Relaxed surfaces of NNaTa4Ti6Sc3S25 (P3)

Miller indices refer to the conventional cell with roughly a = 12.4 Å, c = 6.8 Å. A slab's termination, or an adsorbate's site, needn't be the most stable one. Unless it was free, the lattice is the bulk crystal's, which may come from another functional.

A (0001) slab (2 N, 2 Na, 50 S, 6 Sc, 8 Ta and 12 Ti atoms, net moment 0.8 μB), relaxed in r2SCAN with the first 27 atoms held:
80
Lattice="12.5923 0 0 -6.2962 10.9053 0 0 0 26.544" pbc="T T F"
Na 6.296 3.635 12.34
S 1.962 0.588 14.209
S 11.103 1.405 14.209
S 0.896 3.863 14.204
S -2.396 4.707 14.239
S 3.417 6.477 14.239
S 0 7.27 14.227
S -3.399 8.198 14.204
S 5.824 8.912 14.209
S 2.503 9.75 14.204
S -1.022 10.626 14.239
S 7.796 2.323 14.284
S 4.41 2.992 14.284
S 6.682 5.59 14.284
Ta -0.493 5.194 15.589
Ta 2.044 7.881 15.589
Ta -1.551 8.735 15.589
Sc 7.309 0.25 15.699
Ti 3.769 1.122 15.695
Ti 0.45 1.724 15.686
Ti 9.736 2.703 15.695
Sc 2.858 4.45 15.699
Sc 8.721 6.205 15.699
Ti 5.383 7.08 15.695
Ti -5.028 9.653 15.686
Ti 4.578 10.433 15.686
Ta 6.296 3.635 15.768
S 1.959 0.582 7.588
S 11.108 1.406 7.588
S 7.818 2.307 7.579
S 4.386 2.981 7.579
S 0.896 3.862 7.578
S -2.381 4.704 7.615
S 6.685 5.617 7.579
S 3.413 6.492 7.615
S 0 7.27 7.611
S -3.4 8.198 7.578
S 5.821 8.917 7.588
S 2.503 9.75 7.578
S -1.032 10.615 7.615
Ta 6.296 3.635 8.864
Ta -0.472 5.193 8.974
Ta 2.035 7.9 8.974
Ta -1.563 8.718 8.974
Sc 7.303 0.265 9.058
Ti 3.802 1.11 9.066
Ti 0.471 1.715 9.061
Ti 9.73 2.738 9.066
Sc 2.874 4.448 9.058
Sc 8.712 6.192 9.058
Ti 5.356 7.058 9.066
Ti -5.046 9.64 9.061
Ti 4.576 10.456 9.061
N 0 0 9.764
S 5.731 1.737 10.42
S -0.929 3.328 10.442
S 8.223 4.094 10.42
S 4.935 5.074 10.42
S 1.394 5.922 10.439
S -1.864 6.737 10.439
S 3.879 8.437 10.442
S 0.47 9.151 10.439
S -2.95 10.046 10.442
S 9.377 0.854 10.457
S 2.347 2.358 10.457
S 7.165 7.694 10.457
N 0 0 16.388
S 9.375 0.847 17.104
S 2.343 2.363 17.104
S -0.918 3.324 17.068
S 1.39 5.933 17.066
S -1.853 6.735 17.066
S 7.171 7.695 17.104
S 3.876 8.448 17.068
S 0.463 9.143 17.066
S -2.958 10.038 17.068
S 5.738 1.7 17.161
S 8.251 4.119 17.161
S 4.9 5.086 17.161
Na 6.296 3.635 19.081

A (0001) slab (2 N, 2 Na, 50 S, 6 Sc, 8 Ta and 12 Ti atoms, net moment 0.8 μB), relaxed in r2SCAN with the first 27 atoms held:
80
Lattice="12.5923 0 0 -6.2962 10.9053 0 0 0 26.445" pbc="T T F"
Ta -0.493 5.194 10.699
Ta 2.044 7.881 10.699
Ta -1.551 8.735 10.699
Sc 7.309 0.25 10.809
Ti 3.769 1.122 10.804
Ti 0.45 1.724 10.796
Ti 9.736 2.703 10.804
Sc 2.858 4.45 10.809
Sc 8.721 6.205 10.809
Ti 5.383 7.08 10.804
Ti -5.028 9.653 10.796
Ti 4.578 10.433 10.796
Ta 6.296 3.635 10.878
N 0 0 11.49
S 9.382 0.85 12.209
S 5.73 1.699 12.241
S 2.341 2.355 12.209
S -0.916 3.326 12.175
S 8.256 4.113 12.241
S 4.903 5.093 12.241
S 1.389 5.933 12.172
S -1.853 6.736 12.172
S 7.165 7.7 12.209
S 3.873 8.449 12.175
S 0.464 9.142 12.172
S -2.958 10.035 12.175
Na 6.296 3.635 14.204
Na 6.296 3.635 7.455
S 1.963 0.588 9.314
S 11.102 1.406 9.314
S 0.898 3.861 9.312
S -2.401 4.706 9.347
S 3.421 6.473 9.347
S 0 7.27 9.333
S -3.401 8.197 9.312
S 5.824 8.912 9.314
S 2.503 9.752 9.312
S -1.02 10.632 9.347
S 7.787 2.32 9.369
S 4.412 3.002 9.369
S 6.69 5.584 9.369
S 1.976 0.595 15.981
S 11.089 1.414 15.981
S 0.91 3.866 15.978
S -2.405 4.706 16.028
S 3.423 6.469 16.028
S 0 7.27 15.991
S -3.403 8.184 15.978
S 5.823 8.896 15.981
S 2.493 9.761 15.978
S -1.018 10.635 16.028
S 7.773 2.355 16.147
S 4.449 2.996 16.147
S 6.666 5.554 16.147
Ti 0.459 1.724 17.45
Ta -0.486 5.194 17.358
Ta 2.041 7.887 17.358
Ta -1.555 8.729 17.358
Ti -5.032 9.646 17.45
Ti 4.574 10.44 17.45
Sc 7.305 0.259 17.499
Ti 3.774 1.125 17.48
Ti 9.731 2.706 17.48
Sc 2.868 4.449 17.499
Sc 8.715 6.197 17.499
Ti 5.383 7.074 17.48
Ta 6.296 3.635 17.785
N 0 0 18.138
S -0.908 3.329 18.834
S 1.382 5.939 18.835
S -1.844 6.739 18.835
S 3.867 8.454 18.834
S 0.462 9.133 18.835
S -2.959 10.027 18.834
S 9.401 0.839 18.877
S 2.322 2.344 18.877
S 7.165 7.722 18.877
S 5.716 1.673 18.981
S 8.286 4.114 18.981
S 4.886 5.118 18.981
